Relaxed structures: amorphous Al53Si47 oxynitride with 13% N

A learned potential made each cell by melting and quenching, and DFT then relaxed it at 0 K.

A cell of the glass, with its volume free (Al20N8O54Si18), relaxed in r2SCAN+rVV10:
100
Lattice="10.5999 0 0 0 10.5999 0 0 0 10.5999" pbc="T T T"
O 6.895 1.09 0.14
O 2.113 1.412 0.151
Si 8.216 2.025 0.193
Al 0.19 5.081 0.408
O 9.062 5.423 0.47
O 1.447 6.243 0.498
O 8.778 8.947 0.544
N 4.113 5.631 0.623
O 3.196 8.283 0.561
O 6.031 9.3 0.629
O 6.751 4.576 1.008
Si 5.967 0.207 1.13
Si 2.857 6.68 1.149
O 4.423 0.527 1.481
Si 5.412 5.305 1.674
Al 2.682 1.255 1.8
O 8.294 2.531 1.82
O 10.501 3.974 1.764
Al 8.521 4.403 1.871
Si 9.205 8.956 2.087
O 2.169 10.221 2.145
O 6.132 6.656 2.218
O 0.14 8.658 2.337
Al 3.325 8.912 2.313
O 6.534 0.563 2.691
O 0.97 1.71 2.736
O 9.311 10.574 2.663
N 2.918 7.185 2.753
O 4.885 4.33 2.875
Si 0.694 3.306 3.034
O 8.119 8.17 2.999
Al 0.591 10.301 2.968
O 2.158 4.052 3.052
Al 8.151 1.215 3.155
O 3.642 2.03 3.169
Si 7.346 6.77 3.296
N 8.398 5.429 3.361
Al 4.875 0.682 3.524
Si 3.638 3.632 3.622
O 4.315 9.548 3.683
O 0.38 6.239 4.136
Al 1.898 6.97 4.188
O 10.337 3.744 4.282
Si 9.714 5.311 4.472
O 6.46 6.941 4.646
O 1.107 9.827 4.55
O 8.341 1.528 4.813
O 5.245 1.365 5.066
O 3.701 3.994 5.172
Al 3.859 8.876 5.331
N 2.772 7.449 5.687
O 1.191 1.524 5.776
O 9.184 5.701 5.938
Si 1.636 10.551 5.867
Si 6.561 7.689 6.023
O 7.897 8.579 6.108
N 3.283 10.422 6.146
O 5.317 8.683 6.332
Si 4.525 0.985 6.449
Si 8.355 1.697 6.414
Al 3.329 3.812 6.809
O 7.209 2.697 7.007
O 1.484 3.711 7.018
Si 0.65 2.268 7.09
O 0.729 9.966 7.092
O 8.559 0.233 7.165
N 9.654 2.576 7.179
O 6.588 6.637 7.241
O 3.752 2.193 7.327
Al 2.49 6.893 7.346
O 5.606 0.431 7.485
Al 9.507 6.423 7.474
Si 8.325 9.297 7.502
O 0.706 6.112 7.64
Al 8.362 3.567 8.002
N 3.086 5.213 8.148
N 9.586 8.246 8.092
Al 5.202 9.508 8.164
Si 1.399 4.791 8.293
Si 0.49 8.98 8.32
O 1.365 1.625 8.45
O 8.576 5.266 8.452
O 1.932 8.119 8.521
O 7.074 9.203 8.627
Si 5.899 6.675 8.701
O 4.734 7.807 8.723
O 5.768 5.082 9.049
Al 3.204 1.579 9.153
O 3.737 10.376 9.152
O 0.653 4.192 9.551
Al 4.157 4.622 9.679
O 0.865 9.844 9.716
O 3.972 2.952 9.829
O 7.996 3.273 9.77
Al 2.631 9.187 9.806
O 7.015 6.929 9.905
Al 0.607 1.019 9.958
Al 7.608 5.154 10.046
Al 7.336 8.604 10.324
O 9.596 1.314 10.42

A cell of the glass, with its volume free (Al20N8O54Si18), relaxed in r2SCAN+rVV10:
100
Lattice="10.4899 0 0 0 10.4899 0 0 0 10.4899" pbc="T T T"
O 0.727 7.29 0.262
Si 10.038 1.008 0.44
O 9.206 5.228 0.407
Al 6.833 8.831 0.423
Si 6.099 3.85 0.627
Al 1.907 5.956 0.56
Al 9.404 6.96 0.575
N 0.234 9.942 0.836
O 8.441 1.082 0.948
O 0.086 2.365 1.035
O 7.42 7.189 1.06
Al 1.364 3.437 1.255
O 3.362 6.78 1.305
O 5.055 2.928 1.399
O 4.299 0.532 1.875
O 7.007 4.485 1.9
O 2.51 2.477 2.034
O 6.696 9.7 2.027
O 1.164 5.042 2.062
Si 3.995 2.042 2.228
Si 6.971 6.136 2.232
O 9.698 7.813 2.215
Si 10.461 9.346 2.42
Al 7.906 0.49 2.503
O 5.496 6.373 2.766
Si 3.963 6.948 2.813
Al 5.098 9.872 2.848
O 4.081 8.519 3.038
O 7.083 1.935 3.07
O 9.37 10.289 3.146
O 1.291 8.928 3.197
O 8.129 5.971 3.343
Al 7.698 3.611 3.512
Al 9.51 6.946 3.744
Al 1.641 5.01 3.77
O 3.005 6.113 3.784
O 4.148 2.364 3.901
O 9.256 3.495 4.256
O 5.225 0.142 4.462
Al 5.984 1.803 4.54
O 6.268 3.664 4.61
O 0.373 6.147 4.559
O 2.356 0.573 4.702
N 1.479 3.315 4.654
Al 2.042 9.36 4.713
Si 2.725 2.126 4.874
O 8.835 8.054 4.954
O 6.005 8.191 5.087
Si 10.362 3.25 5.433
O 7.349 1.197 5.469
O 3.405 8.384 5.575
O 4.551 5.533 5.697
Al 7.318 7.369 5.672
Al 4.973 9.392 5.694
O 7.238 5.675 5.781
O 0.756 8.978 5.768
Si 5.968 4.709 5.879
Si 3.624 6.797 6.249
Si 9.785 8.707 6.238
Si 0.5 6.052 6.274
O 3.429 2.256 6.36
O 10.484 4.544 6.48
O 2.096 6.254 6.511
N 9.838 2.033 6.576
Si 8.389 1.016 6.654
N 9.882 7.103 7.042
N 8.882 9.879 7.019
O 5.992 3.766 7.151
O 5.33 9.722 7.399
O 7.31 7.61 7.503
O 4.461 7.149 7.58
Si 3.038 2.093 7.94
O 7.525 1.603 7.95
Al 5.747 8.142 8.115
Si 10.384 2.256 8.22
O 1.5 2.477 8.189
Si 8.625 6.833 8.157
O 3.318 0.642 8.518
Al 6.076 2.684 8.469
O 8.105 5.38 8.536
O 4.063 3.173 8.697
O 0.504 9.128 8.79
Al 9.328 9.688 8.823
O 9.856 3.59 8.98
Al 4.761 10.358 9.047
N 9.74 1.029 9.255
O 2.982 6.297 9.485
O 8.935 7.695 9.499
O 5.788 1.195 9.567
Al 3.675 4.667 9.578
Si 8.619 4.327 9.672
Al 7.648 1.184 9.754
O 7.785 9.828 9.796
N 5.331 8.618 9.863
N 7.255 3.259 9.987
Al 3.789 7.673 10.232
Si 1.124 8.891 10.226
O 2.705 9.014 10.304
O 2.185 4.262 10.45
O 5.222 4.99 10.386

A cell of the glass, with its volume free (Al20N8O54Si18), relaxed in r2SCAN+rVV10:
100
Lattice="10.5459 0 0 0 10.5459 0 0 0 10.5459" pbc="T T T"
O 8.536 6.522 0.221
O 9.205 3.379 0.285
O 1.167 9.624 0.551
N 3.159 5.009 0.732
Al 8.466 1.917 0.793
O 6.16 10.543 1.041
O 4.119 1.992 1.095
Al 4.738 6.134 1.18
Al 1.646 5.965 1.302
O 9.635 0.808 1.377
O 8.32 8.907 1.538
Si 8.322 7.333 1.576
Si 0.456 0.032 1.693
Al 4.001 3.675 1.761
O 7.241 2.493 1.875
O 5.42 4.713 2.135
O 1.606 0.99 2.175
O 0.668 4.87 2.261
O 1.985 7.409 2.275
O 7.078 6.668 2.387
O 9.712 7.022 2.495
O 4.608 7.363 2.463
Al 5.522 10.231 2.577
O 3.787 9.992 2.778
Al 3.157 1.154 2.89
O 10.418 9.559 2.863
O 2.996 3.031 3.008
Al 8.499 9.659 3.143
Si 10.082 5.513 3.162
Al 6.92 4.976 3.298
Al 0.613 7.98 3.305
Al 3.307 8.305 3.322
Si 6.861 2.106 3.378
O 8.713 4.776 3.409
O 6.674 9.231 3.433
O 5.534 1.198 3.457
Al 5.958 7.603 3.671
O 8.335 1.272 3.861
O 0.348 2.748 3.984
Si 1.963 3.107 4.304
N 6.641 3.417 4.41
O 0.377 6.384 4.374
O 1.868 8.629 4.367
O 2.53 1.525 4.686
Si 9.676 1.972 4.666
O 6.534 6.187 4.672
O 4.606 8.144 4.808
O 8.84 9.044 4.767
N 2.237 4.438 5.186
O 10.204 0.698 5.474
O 9.007 3.07 5.722
Si 1.28 5.663 5.651
Si 7.326 3.235 5.899
Si 9.52 9.841 5.959
Al 1.893 8.709 6.119
Si 2.958 1.09 6.257
Si 6.509 6.063 6.318
O 2.234 6.899 6.345
Al 4.621 9.05 6.332
N 3.114 9.984 6.42
O 4.367 1.83 6.496
O 0.038 5.345 6.596
O 0.232 8.985 6.569
O 7.565 4.742 6.675
O 5.08 5.558 6.775
O 6.021 10.004 6.76
O 7.138 7.382 6.945
O 7.073 2.091 7.015
O 1.802 1.772 7.148
Al 9.335 4.404 7.179
Al 5.627 1.117 7.374
Al 3.637 6.297 7.374
N 8.703 10.098 7.432
Al 7.247 8.977 7.651
O 4.417 7.896 7.849
O 9.443 2.913 8.247
Al 8.882 1.165 8.346
Al 10.455 9.378 8.359
O 2.796 5.489 8.598
O 1.633 9.041 8.658
Al 1.359 1.745 8.788
O 10.52 0.621 8.913
O 9.564 5.191 8.901
O 9.63 7.944 8.895
N 5.337 1.024 9.202
N 6.459 9.059 9.31
O 3.756 3.158 9.361
Si 5.001 8.183 9.426
N 1.193 3.43 9.602
Si 10.1 3.751 9.601
O 2.647 0.793 9.739
Si 2.669 4.35 9.691
O 7.88 0.98 9.846
Si 9.809 6.628 9.751
Si 2.322 9.655 9.95
Si 6.453 0.046 10.034
Si 4.077 1.72 10.017
O 5.199 6.796 10.204
O 3.78 9.005 10.219
O 0.661 6.396 10.481

A cell of the glass, with its volume free (Al20N8O52Si17), relaxed in r2SCAN+rVV10:
97
Lattice="10.4734 0 0 0 10.4734 0 0 0 10.4734" pbc="T T T"
O 3.489 10.336 0.108
O 1.228 0.908 0.296
O 8.779 3.168 0.286
Al 6.868 5.854 0.279
Si 4.923 3.4 0.38
O 5.488 8.661 0.36
O 1.668 3.917 0.634
O 7.75 7.557 0.623
Si 7.068 9.077 0.555
O 6.037 2.281 0.713
Si 2.15 10.347 1.114
Al 0.813 5.275 1.295
O 1.534 8.894 1.284
O 7.263 10.289 1.581
Si 8.672 3.842 1.704
O 7.88 5.273 1.699
O 4.279 3.86 1.898
O 10.34 6.688 1.854
Al 6.836 1.462 2.025
O 2.355 5.994 1.987
O 5.119 6.395 1.968
Al 8.636 7.137 2.208
Si 3.836 5.465 2.316
O 10.139 4.13 2.408
O 2.65 0.424 2.524
Al 0.843 7.988 2.586
O 8.22 2.604 2.735
O 7.24 7.697 3.048
O 9.642 8.563 3.159
O 5.692 1.702 3.353
Al 5.666 7.276 3.419
O 0.503 1.565 3.616
Al 4.473 3.2 3.646
Al 9.882 2.851 3.682
Si 2.076 1.243 3.828
O 2.895 2.619 3.934
O 4.066 5.077 3.911
O 4.172 7.926 4.012
O 1.673 8.174 4.129
O 8.635 0.009 4.721
Si 9.116 8.935 4.65
O 10.048 6.33 4.803
Al 3.111 9.083 4.828
Al 5.989 1.343 5.087
N 2.486 0.302 5.189
O 9.608 3.685 5.214
O 5.807 6.554 5.187
O 5.337 3.068 5.255
Al 3.972 6.283 5.305
O 8.024 7.996 5.356
Al 0.913 7.283 5.491
O 5.379 10.295 5.625
O 2.221 6.107 5.681
Si 9.511 5.226 5.836
O 10.354 8.817 5.778
O 7.345 1.677 6.129
Si 7.065 6.985 6.145
Si 8.615 0.734 6.208
O 1.706 3.055 6.425
Al 2.561 1.518 6.51
N 7.94 5.549 6.505
N 3.653 8.266 6.543
O 10.005 1.414 6.578
O 3.999 4.835 6.588
Si 4.938 3.537 6.761
Al 2.082 4.769 6.877
Al 5.206 9.214 6.935
Al 10.425 3.07 7.018
N 0.132 5.077 7.147
O 4.186 2.124 7.231
O 8.503 9.917 7.259
N 6.505 7.982 7.46
Al 10.308 9.059 7.561
O 6.162 3.819 7.743
N 1.121 7.651 7.712
Si 2.722 7.903 7.841
Si 7.58 4.586 7.904
O 8.783 3.467 8.052
O 2.349 0.785 8.207
Si 7.817 8.734 8.209
O 9.174 7.789 8.309
Al 10.417 6.377 8.494
O 2.378 4.87 8.633
O 4.858 10.138 8.561
O 0.086 10.258 8.759
Al 3.958 1.274 8.859
N 0.729 2.712 8.916
Si 0.96 1.032 9.171
O 7.682 5.524 9.209
O 3.443 7.987 9.281
Al 9.791 3.771 9.524
O 7.523 9.568 9.548
Si 2.193 3.609 9.637
N 3.698 2.748 9.862
Si 4.362 9.191 9.858
O 10.37 5.423 9.993
O 5.516 4.813 10.39

A cell of the glass, with its volume free (Al20N8O54Si18), relaxed in r2SCAN+rVV10:
100
Lattice="10.547 0 0 0 10.547 0 0 0 10.547" pbc="T T T"
O 1.863 7.48 0.179
O 9.807 1.292 0.713
O 10.299 4.198 0.734
Al 10.519 10.242 0.74
Al 8.431 4.722 0.767
O 2.845 5.22 0.935
O 3.988 9.127 0.909
Si 5.172 7.996 1.011
O 6.662 8.517 0.981
Al 8.003 1.297 1.075
O 1.666 10.202 1.136
Al 8.281 7.865 1.151
Al 3.389 0.236 1.549
O 8.232 3.072 1.525
O 9.22 9.37 1.562
Al 10.043 2.713 1.709
O 8.118 6.119 1.825
O 4.676 1.323 2.125
O 4.783 3.96 2.335
Al 3.843 5.401 2.336
O 4.866 6.954 2.285
O 2.388 2.658 2.582
O 8.079 0.653 2.787
Si 4.025 2.631 2.795
O 10.378 2.001 3.271
O 8.076 8.221 3.304
Si 8.773 9.695 3.287
O 2.737 0.193 3.427
Al 7.823 6.486 3.597
Al 1.563 1.54 3.658
O 10.39 9.753 3.671
Si 4.917 7.062 3.989
N 3.658 5.929 4.141
O 4.739 8.621 4.233
Al 8.782 1.625 4.255
O 1.949 8.354 4.328
O 1.054 5.488 4.415
O 6.307 6.399 4.4
O 4.12 2.635 4.495
N 8.797 5.243 4.536
Al 3.28 9.474 4.546
O 7.211 2.882 4.562
Si 0.505 8.792 4.816
O 10.08 7.503 5.08
N 8.473 10.497 5.126
Si 2.458 5.691 5.246
Si 10.22 5.872 5.203
Al 5.665 2.357 5.278
O 5.716 0.638 5.413
O 1.693 1.823 5.391
Si 8.217 3.943 5.423
O 9.432 2.77 5.518
Si 6.978 10.397 5.971
Al 3.077 2.755 6.155
O 2.535 4.432 6.335
O 6.744 8.837 6.3
N 0.602 9.624 6.339
O 3.241 9.651 6.322
O 2.229 6.851 6.469
O 10.43 5.326 6.712
Al 1.212 0.816 6.769
O 4.858 2.967 6.771
Al 9.39 10.157 6.89
N 7.852 3.849 7.071
Al 1.923 8.523 7.189
Al 9.332 2.725 7.344
O 7.518 0.69 7.394
O 10.14 1.151 7.434
O 7.838 6.475 7.424
Si 7.308 8 7.587
Al 1.208 5.903 7.655
N 2.667 1.465 7.753
Al 3.735 10.411 7.851
N 8.714 8.868 8.049
Si 7.455 5.076 8.168
O 0.61 7.511 8.213
Si 5.158 3.491 8.321
N 5.717 5.079 8.347
O 5.327 0.018 8.427
O 5.848 7.755 8.351
O 10.071 3.456 8.697
O 2.753 9.174 8.668
Si 6.596 0.892 8.812
O 3.351 6.304 8.827
O 6.258 2.479 8.925
Si 5 6.494 8.921
Si 9.92 8.234 9.085
O 3.804 3.355 9.19
O 1.289 5.202 9.349
Si 2.844 2.041 9.393
O 7.993 4.916 9.68
O 0.262 9.479 9.734
Si 0.497 3.835 9.847
O 1.532 2.657 10.15
O 7.345 0.604 10.199
Si 2.461 6.111 10.238
O 3.383 0.862 10.321
O 9.223 7.393 10.268
Al 2.239 9.122 10.359
O 5.009 6.772 10.508

A cell of the glass, with its volume free (Al20N8O54Si18), relaxed in r2SCAN+rVV10:
100
Lattice="10.5382 0 0 0 10.5382 0 0 0 10.5382" pbc="T T T"
Si 4.75 9.115 0.108
Si 9.532 5.284 0.237
O 3.214 9.785 0.182
O 9.343 3.662 0.279
O 8.486 1.26 0.446
O 1.134 7.997 0.413
O 0.53 5.534 0.526
O 8.097 9.088 0.554
O 0.627 1.909 0.754
Si 4.745 2.337 0.76
Si 1.965 2.842 0.797
O 3.227 1.807 0.974
Al 1.434 9.649 0.97
N 3.467 6.255 1.094
O 5.964 1.555 1.391
Al 6.45 4.65 1.448
Al 1.592 6.583 1.358
Al 7.763 7.425 1.39
O 5.241 8.62 1.54
O 4.838 3.821 1.592
O 8.822 5.916 1.651
O 6.309 6.384 1.752
Al 7.543 2.024 1.936
O 10.398 10.21 1.928
N 2.008 3.87 2.129
Al 8.64 9.907 2.124
Al 3.534 4.793 2.303
Al 4.713 7.136 2.343
O 7.554 3.731 2.467
O 1.996 9.822 2.82
O 8.219 8.356 2.873
O 1.528 7.017 3.022
N 8.064 0.77 3.104
Al 8.761 4.897 3.164
Si 0.683 0.225 3.264
O 1.011 1.752 3.414
Si 1.073 3.382 3.443
O 10.142 3.962 3.49
O 4.371 5.649 3.607
O 3.999 8.231 3.726
Al 2.194 8.325 3.867
O 5.617 10.485 3.986
Si 6.976 0.827 4.38
N 8.233 6.026 4.44
Al 8.067 7.818 4.528
O 0.057 10.204 4.592
O 1.964 3.819 4.715
Si 4.982 9.185 4.675
O 6.521 2.314 4.813
O 6.303 8.171 5.04
Al 4.642 5.492 5.391
O 1.52 8.411 5.602
O 7.558 0.072 5.728
O 6.311 4.797 5.669
O 9.276 8.322 5.65
O 3.027 1.672 5.819
Si 7.765 5.489 5.922
Si 0.015 9.219 5.888
N 3.959 9.64 5.959
Si 2.64 3.241 6.062
O 4.169 3.865 6.068
Al 5.871 3.071 6.248
N 4.299 6.881 6.493
O 9.567 2.182 6.574
Si 3.916 0.621 6.695
Al 3.043 8.186 6.729
O 9.008 4.874 6.828
Al 5.943 7.63 6.837
O 5.51 1.154 6.915
O 7.458 6.663 7.098
Si 6.813 0.034 7.181
O 10.471 10.259 7.16
Al 10.265 3.638 7.262
N 1.62 3.773 7.279
O 6.206 9.152 7.577
Si 9.494 0.977 7.654
O 6.464 3.52 7.835
Al 9.126 6.277 8.123
O 10.246 7.582 8.129
O 3.286 0.751 8.155
O 2.276 8.677 8.242
N 8.005 0.434 8.314
O 10.498 4.813 8.713
Si 1.621 4.609 8.769
O 10.133 1.897 8.913
O 2.442 6.013 9.047
Al 2.488 10.206 9.128
Si 5.82 3.895 9.233
Al 0.78 8.331 9.201
O 4.879 5.237 9.282
O 4.887 2.645 9.724
O 4.511 7.783 9.666
O 8.591 6.2 9.805
O 0.871 10.106 9.823
O 2.131 3.59 9.925
Si 3.844 6.304 9.914
O 5.779 10.159 10.006
Al 7.499 10.428 10.01
O 6.883 4.126 10.414
Si 9.788 2.166 10.466
